Relaxed structures: Fm-3m RbCl(110) on Fd-3m Ag2MoO4(110)

2 cells of RbCl(110) on 1 of Ag2MoO4(110), with [001] along [1-10]; the film is strained by −0.3% and −0.3% in the plane and +0.3% along its normal. The learned potential PET-MAD placed the film on the substrate, for up to three pairs of terminations. DFT then relaxed up to 6 Å on each side of the interface, with the rest of the substrate held and the rest of the film rigid, and the same atoms of each slab alone.

The interface (24 Ag, 16 Cl, 12 Mo, 48 O and 16 Rb atoms), relaxed in r2SCAN+rVV10:
116
Lattice="6.5335 0 0 0 9.2398 0 0 0 50.4" pbc="T T F"
O 3.537 0.597 6.714
O 6.444 1.495 6.75
Ag 0.499 8.697 7.041
O 2.169 7.411 7.426
O 5.073 7.755 7.938
Mo 3.467 8.62 7.894
Ag 1.745 5.443 8.15
Ag 4.962 5.599 8.23
Mo 6.421 2.377 8.252
O 4.995 3.45 8.283
O 1.385 3.336 8.387
O 3.138 0.175 9.44
O 6.346 1.226 9.631
Ag 3.24 3.157 9.843
Ag 0.044 8.081 9.902
O 3.298 6.015 10.034
O 0.1 5.686 10.068
Ag 1.703 1.15 11.321
Ag 4.725 1.185 11.394
O 5.084 3.622 11.398
O 1.455 3.544 11.474
Mo 0.025 4.615 11.473
Mo 3.267 6.988 11.498
O 1.788 7.989 11.538
O 4.724 8.011 11.547
O 0 5.648 12.91
O 3.267 5.902 12.91
Ag 3.267 3.465 13.09
Ag 0 8.085 13.09
O 3.267 1.028 13.269
O 0 1.282 13.269
Mo 3.267 0 14.723
Mo 0 2.31 14.723
O 1.454 3.338 14.723
O 5.079 3.338 14.723
Ag 1.633 5.775 14.723
Ag 4.9 5.775 14.723
O 1.813 8.212 14.723
O 4.721 8.212 14.723
O 3.267 1.028 16.177
O 0 1.282 16.177
Ag 3.267 3.465 16.357
Ag 0 8.085 16.357
O 0 5.648 16.536
O 3.267 5.902 16.536
Ag 1.633 1.155 17.99
Ag 4.9 1.155 17.99
O 1.454 3.592 17.99
O 5.079 3.592 17.99
Mo 0 4.62 17.99
Mo 3.267 6.93 17.99
O 1.813 7.958 17.99
O 4.721 7.958 17.99
O 0 5.648 19.444
O 3.267 5.902 19.444
Ag 3.267 3.465 19.623
Ag 0 8.085 19.623
O 3.267 1.028 19.803
O 0 1.282 19.803
Mo 0.011 2.333 21.227
O 1.469 3.344 21.203
O 5.108 3.38 21.228
Ag 4.805 5.834 21.242
Mo 3.289 0.046 21.288
Ag 1.788 5.842 21.315
O 4.726 8.239 21.251
O 1.826 8.266 21.366
O 3.341 1.156 22.666
O 6.532 1.278 22.653
Ag 3.293 3.732 22.743
O 6.502 5.728 22.817
Ag 0.01 8.119 23.066
O 2.605 5.728 23.957
O 1.231 3.354 24.244
Mo 0.072 4.72 24.309
O 4.524 7.854 24.309
Ag 5.167 1.213 24.371
O 5.04 3.892 24.481
Ag 1.737 1.259 24.629
O 1.68 8.328 24.886
Mo 3.047 7.156 24.96
Ag 3.113 3.799 25.699
O 0.273 5.635 25.771
Cl 4.021 1.095 26.51
O 3.38 6.715 26.619
Rb 6.186 8.012 27.039
Rb 5.764 3.707 27.721
Cl 2.347 3.756 28.017
Rb 2.917 6.287 29.617
Cl 6.308 1.225 29.711
Rb 3.04 1.349 29.813
Cl 6.159 6.14 29.776
Cl 3.037 3.731 32.077
Rb 6.304 3.731 32.077
Cl 3.037 8.351 32.077
Rb 6.304 8.351 32.077
Rb 3.037 1.421 34.401
Cl 6.304 1.421 34.401
Rb 3.037 6.041 34.401
Cl 6.304 6.041 34.401
Cl 3.037 3.731 36.726
Rb 6.304 3.731 36.726
Cl 3.037 8.351 36.726
Rb 6.304 8.351 36.726
Rb 3.037 1.421 39.05
Cl 6.304 1.421 39.05
Rb 3.037 6.041 39.05
Cl 6.304 6.041 39.05
Cl 3.042 3.732 41.431
Rb 6.311 3.733 41.401
Cl 3.042 8.352 41.431
Rb 6.311 8.353 41.401
Rb 3.034 1.419 43.626
Cl 6.302 1.425 43.633
Rb 3.034 6.039 43.626
Cl 6.302 6.045 43.633

The strained slab of Fm-3m RbCl(110) alone (16 Cl and 16 Rb atoms), relaxed in r2SCAN+rVV10:
32
Lattice="6.5335 0 0 0 9.2398 0 0 0 30.24" pbc="T T F"
Cl 3.039 3.769 7.048
Rb 6.306 3.758 7.062
Cl 3.071 8.386 7.055
Rb 6.341 8.376 7.068
Rb 3.064 1.454 9.276
Cl 6.328 1.455 9.263
Rb 3.05 6.072 9.285
Cl 6.316 6.066 9.263
Cl 3.051 3.76 11.636
Rb 6.318 3.76 11.636
Cl 3.051 8.38 11.636
Rb 6.318 8.38 11.636
Rb 3.051 1.45 13.961
Cl 6.318 1.45 13.961
Rb 3.051 6.07 13.961
Cl 6.318 6.07 13.961
Cl 3.051 3.76 16.285
Rb 6.318 3.76 16.285
Cl 3.051 8.38 16.285
Rb 6.318 8.38 16.285
Rb 3.051 1.45 18.61
Cl 6.318 1.45 18.61
Rb 3.051 6.07 18.61
Cl 6.318 6.07 18.61
Cl 3.056 3.761 20.99
Rb 6.325 3.762 20.96
Cl 3.056 8.381 20.99
Rb 6.325 8.382 20.96
Rb 3.048 1.447 23.185
Cl 6.316 1.454 23.192
Rb 3.048 6.067 23.185
Cl 6.316 6.074 23.192
